Relaxed surfaces of Fe3Pd8 (C2/m)

Miller indices refer to the conventional cell with roughly a = 8.7 Å, b = 3.8 Å, c = 10.0 Å, beta = 105.6°. A slab's termination, or an adsorbate's site, needn't be the most stable one. Unless it was free, the lattice is the bulk crystal's, which may come from another functional.

A (113) slab (12 Fe and 32 Pd atoms, net moment 50 μB), relaxed in r2SCAN:
44
Lattice="4.7228 0 0 -2.0684 15.0076 0 0 0 21.0059" pbc="T T F"
Pd 1.602 2.586 7.12
Pd 4.012 3.961 7.083
Pd -0.581 6.704 7.117
Pd 1.744 8.084 7.119
Pd -0.585 9.462 7.14
Pd 3.972 1.216 7.179
Pd -0.593 12.22 7.249
Fe 1.721 5.316 7.273
Pd 1.738 13.527 7.255
Fe -0.557 14.877 7.336
Fe 1.774 10.826 7.362
Fe 0.035 2.554 9.299
Pd 0.113 5.259 9.304
Pd 2.506 6.65 9.342
Fe 0.183 8.018 9.304
Pd 2.324 1.182 9.386
Pd 2.473 3.894 9.366
Pd 2.56 9.372 9.404
Pd 0.188 10.738 9.397
Pd 2.571 12.116 9.475
Fe 0.262 13.46 9.457
Pd 2.664 14.857 9.468
Pd 0.824 3.837 11.538
Fe 3.225 5.235 11.549
Pd 0.917 6.578 11.531
Pd 3.232 2.505 11.62
Pd 3.3 7.956 11.609
Pd 0.928 9.322 11.602
Pd 1.015 14.8 11.64
Fe 0.798 1.133 11.707
Fe -1.418 10.676 11.702
Pd 0.981 12.044 11.664
Pd -1.348 13.435 11.702
Fe 1.714 7.868 13.644
Fe 4.045 3.817 13.67
Fe 1.767 13.378 13.733
Pd 1.584 2.471 13.827
Pd 1.75 5.167 13.751
Pd -0.642 6.474 13.757
Pd 3.954 1.101 13.886
Pd -0.65 9.232 13.866
Pd 1.743 10.611 13.887
Pd -0.654 11.99 13.889
Pd -0.524 14.733 13.922

A (113) slab with H added as an adsorbate (24 Fe, 1 H and 64 Pd atoms, net moment 100.1 μB), relaxed in r2SCAN with the first 44 atoms held:
89
Lattice="9.4455 0 0 -2.0684 15.0076 0 0 0 21.0059" pbc="T T F"
Pd 4.012 3.961 5.833
Pd 8.734 3.961 5.833
Pd 3.972 1.216 5.929
Pd 8.695 1.216 5.929
Pd 1.602 2.586 5.87
Pd 6.325 2.586 5.87
Pd -0.581 6.704 5.867
Pd 4.142 6.704 5.867
Pd 1.744 8.084 5.869
Pd 6.467 8.084 5.869
Pd -0.585 9.462 5.89
Pd 4.138 9.462 5.89
Fe 1.721 5.316 6.023
Fe 6.444 5.316 6.023
Pd -0.593 12.22 5.999
Pd 4.13 12.22 5.999
Pd 1.738 13.527 6.005
Pd 6.461 13.527 6.005
Fe 1.774 10.826 6.112
Fe 6.497 10.826 6.112
Fe -0.557 14.877 6.086
Fe 4.166 14.877 6.086
Fe 0.035 2.554 8.049
Fe 4.758 2.554 8.049
Pd 2.324 1.182 8.136
Pd 7.047 1.182 8.136
Pd 2.473 3.894 8.116
Pd 7.196 3.894 8.116
Pd 0.113 5.259 8.054
Pd 4.836 5.259 8.054
Pd 2.506 6.65 8.092
Pd 7.229 6.65 8.092
Fe 0.183 8.018 8.054
Fe 4.906 8.018 8.054
Pd 0.188 10.738 8.147
Pd 4.911 10.738 8.147
Pd 2.56 9.372 8.154
Pd 7.283 9.372 8.154
Pd 2.571 12.116 8.225
Pd 7.294 12.116 8.225
Fe 0.262 13.46 8.207
Fe 4.985 13.46 8.207
Pd 2.664 14.857 8.218
Pd 7.387 14.857 8.218
Pd 0.821 3.839 10.287
Pd 5.54 3.834 10.283
Fe 3.227 5.234 10.292
Fe 7.946 5.239 10.286
Pd 0.916 6.578 10.277
Pd 5.639 6.577 10.277
Pd 0.926 9.321 10.349
Pd 3.224 2.506 10.376
Pd 7.951 2.506 10.376
Pd 3.299 7.953 10.36
Pd 8.021 7.954 10.359
Pd 5.65 9.322 10.351
Pd 0.983 12.042 10.413
Pd 5.704 12.044 10.413
Pd 1.008 14.794 10.39
Pd 5.74 14.803 10.397
Fe 0.792 1.13 10.463
Fe 5.517 1.129 10.458
Fe -1.419 10.672 10.451
Fe 3.305 10.673 10.451
Pd -1.347 13.427 10.451
Pd 3.374 13.436 10.451
Fe 4.054 3.813 12.421
Fe 8.767 3.81 12.437
Fe 1.716 7.865 12.394
Fe 6.441 7.86 12.394
Pd 1.767 5.163 12.486
Pd 6.485 5.155 12.489
Pd -0.633 6.459 12.502
Pd 4.093 6.467 12.506
Fe 1.773 13.368 12.483
Fe 6.487 13.362 12.479
Pd 3.961 1.092 12.63
Pd 1.578 2.472 12.613
Pd 6.306 2.461 12.574
Pd -0.646 9.219 12.618
Pd 4.08 9.225 12.615
Pd 1.747 10.601 12.636
Pd 6.471 10.606 12.635
Pd -0.644 11.976 12.631
Pd 4.07 11.982 12.636
Pd 8.664 1.095 12.69
Pd -0.528 14.711 12.701
Pd 4.201 14.724 12.673
H 0.806 1.128 13.585

A (113) slab with H added as an adsorbate (24 Fe, 1 H and 64 Pd atoms, net moment 100 μB), relaxed in r2SCAN with the first 44 atoms held:
89
Lattice="9.4455 0 0 -2.0684 15.0076 0 0 0 21.0059" pbc="T T F"
Pd 4.012 3.961 5.833
Pd 8.734 3.961 5.833
Pd 3.972 1.216 5.929
Pd 8.695 1.216 5.929
Pd 1.602 2.586 5.87
Pd 6.325 2.586 5.87
Pd -0.581 6.704 5.867
Pd 4.142 6.704 5.867
Pd 1.744 8.084 5.869
Pd 6.467 8.084 5.869
Pd -0.585 9.462 5.89
Pd 4.138 9.462 5.89
Fe 1.721 5.316 6.023
Fe 6.444 5.316 6.023
Pd -0.593 12.22 5.999
Pd 4.13 12.22 5.999
Pd 1.738 13.527 6.005
Pd 6.461 13.527 6.005
Fe 1.774 10.826 6.112
Fe 6.497 10.826 6.112
Fe -0.557 14.877 6.086
Fe 4.166 14.877 6.086
Fe 0.035 2.554 8.049
Fe 4.758 2.554 8.049
Pd 2.324 1.182 8.136
Pd 7.047 1.182 8.136
Pd 2.473 3.894 8.116
Pd 7.196 3.894 8.116
Pd 0.113 5.259 8.054
Pd 4.836 5.259 8.054
Pd 2.506 6.65 8.092
Pd 7.229 6.65 8.092
Fe 0.183 8.018 8.054
Fe 4.906 8.018 8.054
Pd 0.188 10.738 8.147
Pd 4.911 10.738 8.147
Pd 2.56 9.372 8.154
Pd 7.283 9.372 8.154
Pd 2.571 12.116 8.225
Pd 7.294 12.116 8.225
Fe 0.262 13.46 8.207
Fe 4.985 13.46 8.207
Pd 2.664 14.857 8.218
Pd 7.387 14.857 8.218
Pd 0.82 3.837 10.285
Pd 5.543 3.836 10.285
Fe 3.222 5.233 10.295
Fe 7.946 5.234 10.295
Pd 0.913 6.582 10.278
Pd 5.638 6.576 10.279
Pd 5.642 9.318 10.345
Pd 3.23 2.502 10.37
Pd 7.953 2.505 10.37
Pd 3.296 7.952 10.359
Pd 8.021 7.96 10.358
Pd 0.934 9.331 10.369
Fe -1.424 10.674 10.45
Pd 0.975 12.048 10.414
Pd 5.698 12.042 10.423
Pd -1.354 13.439 10.447
Pd 1.016 14.797 10.393
Pd 5.733 14.798 10.385
Fe 0.796 1.133 10.454
Fe 5.516 1.132 10.457
Fe 3.301 10.673 10.452
Pd 3.373 13.43 10.452
Fe 4.047 3.812 12.421
Fe 8.772 3.813 12.422
Fe 1.714 7.846 12.397
Fe 6.43 7.863 12.392
Pd 1.748 5.161 12.496
Pd 6.476 5.163 12.495
Pd -0.643 6.469 12.504
Pd 4.08 6.461 12.502
Fe 1.757 13.395 12.492
Fe 6.493 13.384 12.479
Pd 3.954 1.098 12.64
Pd 8.678 1.099 12.634
Pd 1.583 2.464 12.576
Pd 6.304 2.47 12.578
Pd -0.654 9.224 12.617
Pd 4.064 9.216 12.616
Pd 6.461 10.585 12.63
Pd -0.687 11.989 12.63
Pd 1.714 10.608 12.663
Pd 4.098 11.991 12.671
Pd -0.521 14.73 12.671
Pd 4.207 14.745 12.665
H 2.559 11.883 13.542

A (113) slab with H added as an adsorbate (24 Fe, 1 H and 64 Pd atoms, net moment 100 μB), relaxed in r2SCAN with the first 44 atoms held:
89
Lattice="9.4455 0 0 -2.0684 15.0076 0 0 0 21.0059" pbc="T T F"
Pd 4.012 3.961 5.833
Pd 8.734 3.961 5.833
Pd 3.972 1.216 5.929
Pd 8.695 1.216 5.929
Pd 1.602 2.586 5.87
Pd 6.325 2.586 5.87
Pd -0.581 6.704 5.867
Pd 4.142 6.704 5.867
Pd 1.744 8.084 5.869
Pd 6.467 8.084 5.869
Pd -0.585 9.462 5.89
Pd 4.138 9.462 5.89
Fe 1.721 5.316 6.023
Fe 6.444 5.316 6.023
Pd -0.593 12.22 5.999
Pd 4.13 12.22 5.999
Pd 1.738 13.527 6.005
Pd 6.461 13.527 6.005
Fe 1.774 10.826 6.112
Fe 6.497 10.826 6.112
Fe -0.557 14.877 6.086
Fe 4.166 14.877 6.086
Fe 0.035 2.554 8.049
Fe 4.758 2.554 8.049
Pd 2.324 1.182 8.136
Pd 7.047 1.182 8.136
Pd 2.473 3.894 8.116
Pd 7.196 3.894 8.116
Pd 0.113 5.259 8.054
Pd 4.836 5.259 8.054
Pd 2.506 6.65 8.092
Pd 7.229 6.65 8.092
Fe 0.183 8.018 8.054
Fe 4.906 8.018 8.054
Pd 0.188 10.738 8.147
Pd 4.911 10.738 8.147
Pd 2.56 9.372 8.154
Pd 7.283 9.372 8.154
Pd 2.571 12.116 8.225
Pd 7.294 12.116 8.225
Fe 0.262 13.46 8.207
Fe 4.985 13.46 8.207
Pd 2.664 14.857 8.218
Pd 7.387 14.857 8.218
Pd 0.825 3.845 10.293
Pd 5.547 3.827 10.28
Fe 3.237 5.219 10.323
Fe 7.943 5.233 10.298
Pd 0.919 6.574 10.289
Pd 5.63 6.58 10.286
Pd 0.927 9.318 10.349
Pd 5.649 9.322 10.348
Fe 5.52 1.13 10.448
Pd 3.235 2.49 10.36
Pd 7.96 2.502 10.367
Pd 3.299 7.953 10.362
Pd 8.02 7.955 10.355
Fe -1.422 10.678 10.45
Pd 0.979 12.039 10.412
Pd 5.699 12.044 10.412
Pd 1.008 14.792 10.388
Pd 5.734 14.798 10.386
Fe 0.797 1.13 10.454
Fe 3.301 10.677 10.451
Pd -1.353 13.431 10.452
Pd 3.37 13.435 10.452
Fe 4.019 3.834 12.387
Fe 8.752 3.817 12.415
Fe 1.697 7.892 12.39
Fe 6.43 7.876 12.393
Pd 6.472 5.164 12.492
Pd -0.663 6.481 12.499
Fe 1.76 13.375 12.481
Fe 6.489 13.379 12.484
Pd 3.946 1.098 12.626
Pd 8.664 1.093 12.638
Pd 1.562 2.46 12.563
Pd 6.3 2.467 12.563
Pd 1.712 5.178 12.558
Pd 4.074 6.495 12.552
Pd -0.654 9.233 12.613
Pd 4.077 9.246 12.604
Pd 1.741 10.606 12.638
Pd 6.464 10.616 12.634
Pd -0.653 11.988 12.638
Pd 4.062 11.995 12.639
Pd -0.533 14.729 12.673
Pd 4.194 14.732 12.671
H 3.204 5.255 13.497

A (113) slab with O added as an adsorbate (24 Fe, 1 O and 64 Pd atoms, net moment 100.3 μB), relaxed in r2SCAN with the first 44 atoms held:
89
Lattice="9.4455 0 0 -2.0684 15.0076 0 0 0 21.0059" pbc="T T F"
Pd 4.012 3.961 5.833
Pd 8.734 3.961 5.833
Pd 3.972 1.216 5.929
Pd 8.695 1.216 5.929
Pd 1.602 2.586 5.87
Pd 6.325 2.586 5.87
Pd -0.581 6.704 5.867
Pd 4.142 6.704 5.867
Pd 1.744 8.084 5.869
Pd 6.467 8.084 5.869
Pd -0.585 9.462 5.89
Pd 4.138 9.462 5.89
Fe 1.721 5.316 6.023
Fe 6.444 5.316 6.023
Pd -0.593 12.22 5.999
Pd 4.13 12.22 5.999
Pd 1.738 13.527 6.005
Pd 6.461 13.527 6.005
Fe 1.774 10.826 6.112
Fe 6.497 10.826 6.112
Fe -0.557 14.877 6.086
Fe 4.166 14.877 6.086
Fe 0.035 2.554 8.049
Fe 4.758 2.554 8.049
Pd 2.324 1.182 8.136
Pd 7.047 1.182 8.136
Pd 2.473 3.894 8.116
Pd 7.196 3.894 8.116
Pd 0.113 5.259 8.054
Pd 4.836 5.259 8.054
Pd 2.506 6.65 8.092
Pd 7.229 6.65 8.092
Fe 0.183 8.018 8.054
Fe 4.906 8.018 8.054
Pd 0.188 10.738 8.147
Pd 4.911 10.738 8.147
Pd 2.56 9.372 8.154
Pd 7.283 9.372 8.154
Pd 2.571 12.116 8.225
Pd 7.294 12.116 8.225
Fe 0.262 13.46 8.207
Fe 4.985 13.46 8.207
Pd 2.664 14.857 8.218
Pd 7.387 14.857 8.218
Pd 0.819 3.834 10.284
Pd 5.54 3.831 10.283
Fe 3.221 5.236 10.29
Fe 7.951 5.238 10.294
Pd 0.916 6.581 10.282
Pd 5.65 6.574 10.277
Pd 5.646 9.319 10.337
Pd 3.227 2.504 10.372
Pd 7.952 2.505 10.369
Pd 3.304 7.946 10.351
Pd 8.028 7.968 10.368
Pd 0.929 9.319 10.369
Pd 0.987 12.039 10.426
Pd 5.704 12.051 10.396
Pd -1.348 13.44 10.441
Pd 1.016 14.797 10.39
Pd 5.733 14.803 10.389
Fe 0.796 1.132 10.454
Fe 5.515 1.131 10.457
Fe -1.412 10.668 10.456
Fe 3.298 10.678 10.455
Pd 3.373 13.433 10.453
Fe 4.061 3.788 12.432
Fe 8.776 3.801 12.423
Fe 6.433 7.864 12.385
Pd 1.774 5.127 12.489
Pd 6.481 5.141 12.494
Pd -0.642 6.434 12.494
Pd 4.104 6.438 12.493
Fe 1.797 7.766 12.469
Fe 1.77 13.377 12.487
Fe 6.48 13.378 12.481
Pd 3.95 1.095 12.64
Pd 8.673 1.096 12.638
Pd 1.578 2.449 12.58
Pd 6.305 2.452 12.578
Pd 4.11 9.229 12.601
Pd 6.456 10.621 12.602
Pd -0.69 12.024 12.631
Pd 4.111 12.005 12.628
Pd -0.739 9.236 12.703
Pd 1.76 10.731 12.715
Pd -0.526 14.735 12.667
Pd 4.191 14.734 12.676
O 1.106 8.933 13.643

A (113) slab with O added as an adsorbate (24 Fe, 1 O and 64 Pd atoms, net moment 100.3 μB), relaxed in r2SCAN with the first 44 atoms held:
89
Lattice="9.4455 0 0 -2.0684 15.0076 0 0 0 21.0059" pbc="T T F"
Pd 4.012 3.961 5.833
Pd 8.734 3.961 5.833
Pd 3.972 1.216 5.929
Pd 8.695 1.216 5.929
Pd 1.602 2.586 5.87
Pd 6.325 2.586 5.87
Pd -0.581 6.704 5.867
Pd 4.142 6.704 5.867
Pd 1.744 8.084 5.869
Pd 6.467 8.084 5.869
Pd -0.585 9.462 5.89
Pd 4.138 9.462 5.89
Fe 1.721 5.316 6.023
Fe 6.444 5.316 6.023
Pd -0.593 12.22 5.999
Pd 4.13 12.22 5.999
Pd 1.738 13.527 6.005
Pd 6.461 13.527 6.005
Fe 1.774 10.826 6.112
Fe 6.497 10.826 6.112
Fe -0.557 14.877 6.086
Fe 4.166 14.877 6.086
Fe 0.035 2.554 8.049
Fe 4.758 2.554 8.049
Pd 2.324 1.182 8.136
Pd 7.047 1.182 8.136
Pd 2.473 3.894 8.116
Pd 7.196 3.894 8.116
Pd 0.113 5.259 8.054
Pd 4.836 5.259 8.054
Pd 2.506 6.65 8.092
Pd 7.229 6.65 8.092
Fe 0.183 8.018 8.054
Fe 4.906 8.018 8.054
Pd 0.188 10.738 8.147
Pd 4.911 10.738 8.147
Pd 2.56 9.372 8.154
Pd 7.283 9.372 8.154
Pd 2.571 12.116 8.225
Pd 7.294 12.116 8.225
Fe 0.262 13.46 8.207
Fe 4.985 13.46 8.207
Pd 2.664 14.857 8.218
Pd 7.387 14.857 8.218
Pd 0.821 3.843 10.287
Pd 5.545 3.836 10.284
Fe 3.226 5.231 10.296
Fe 7.95 5.236 10.293
Pd 0.923 6.587 10.28
Pd 5.643 6.576 10.28
Pd 8.033 7.958 10.348
Pd 5.65 9.313 10.334
Pd 3.229 2.508 10.367
Pd 7.953 2.508 10.367
Pd 3.304 7.951 10.357
Pd 0.944 9.34 10.367
Fe -1.411 10.681 10.447
Pd 5.694 12.034 10.422
Pd 0.987 12.059 10.427
Pd -1.349 13.438 10.441
Pd 1.01 14.808 10.384
Pd 5.736 14.797 10.384
Fe 0.797 1.137 10.456
Fe 5.517 1.125 10.454
Fe 3.311 10.672 10.451
Pd 3.37 13.433 10.465
Fe 4.049 3.824 12.419
Fe 8.772 3.813 12.428
Fe 1.725 7.874 12.396
Fe 6.449 7.861 12.395
Pd 1.749 5.168 12.497
Pd 6.481 5.164 12.494
Pd -0.637 6.465 12.5
Pd 4.085 6.455 12.503
Fe 6.488 13.362 12.473
Pd 3.95 1.112 12.626
Pd 8.673 1.12 12.632
Pd 1.584 2.477 12.579
Pd 6.303 2.479 12.574
Pd -0.676 9.207 12.612
Pd 4.115 9.194 12.611
Pd 6.473 10.58 12.609
Pd -0.691 11.986 12.625
Fe 1.732 13.435 12.581
Pd 1.72 10.509 12.681
Pd 4.157 11.984 12.702
Pd -0.549 14.745 12.657
Pd 4.222 14.761 12.663
O 2.347 12.21 13.752

A (20-5) slab (18 Fe and 48 Pd atoms, net moment 75.5 μB), relaxed in r2SCAN:
66
Lattice="3.7963 0 0 -1.8981 21.186 0 0 0 24.1257" pbc="T T F"
Pd 0 2.086 7.092
Pd 0 5.64 7.092
Pd 1.898 7.754 7.134
Pd 1.898 11.394 7.141
Pd 1.898 15.567 7.137
Pd 1.898 19.092 7.123
Pd 0 13.479 7.182
Pd 0 21.18 7.156
Fe 1.898 3.847 7.365
Fe 0 9.554 7.377
Fe 0 17.34 7.387
Fe 0 0.008 9.004
Fe 1.898 13.517 9.014
Pd 1.898 1.884 9.107
Pd 0 3.849 9.135
Pd 1.898 5.82 9.085
Fe 0 7.678 9.088
Pd 1.898 9.578 9.128
Pd 0 11.584 9.12
Pd 0 15.38 9.134
Pd 0 19.303 9.129
Pd 1.898 17.339 9.181
Pd 0 13.425 11.045
Pd 1.898 0.009 11.087
Pd 0 1.952 11.085
Fe 1.898 3.861 11.104
Pd 0 5.749 11.077
Pd 1.898 7.701 11.079
Pd 0 9.655 11.087
Fe 1.898 11.53 11.083
Pd 1.898 15.438 11.111
Fe 0 17.385 11.104
Pd 1.898 19.265 11.107
Fe 0 0.033 13.043
Pd 1.898 1.909 13.039
Pd 0 3.862 13.047
Pd 1.898 5.814 13.049
Fe 0 7.702 13.021
Pd 1.898 9.611 13.041
Pd 0 11.554 13.039
Pd 1.898 13.484 13.018
Fe 0 15.364 13.022
Pd 1.898 17.311 13.015
Pd 0 19.324 13.081
Pd 1.898 15.41 14.945
Pd 0 1.985 14.997
Fe 1.898 3.885 15.038
Pd 0 5.743 15.04
Pd 1.898 7.714 14.991
Pd 0 9.679 15.018
Pd 0 13.446 14.996
Pd 0 17.369 14.992
Pd 0 21.165 15.005
Fe 1.898 11.555 15.121
Fe 1.898 19.232 15.112
Fe 1.898 2.009 16.748
Fe 0 15.409 16.739
Fe 0 7.716 16.761
Pd 0 19.27 16.944
Pd 0 0.169 16.985
Pd 0 3.809 16.992
Pd 1.898 5.923 17.034
Pd 1.898 9.477 17.034
Pd 0 11.569 16.97
Pd 1.898 13.657 17.003
Pd 1.898 17.182 16.989
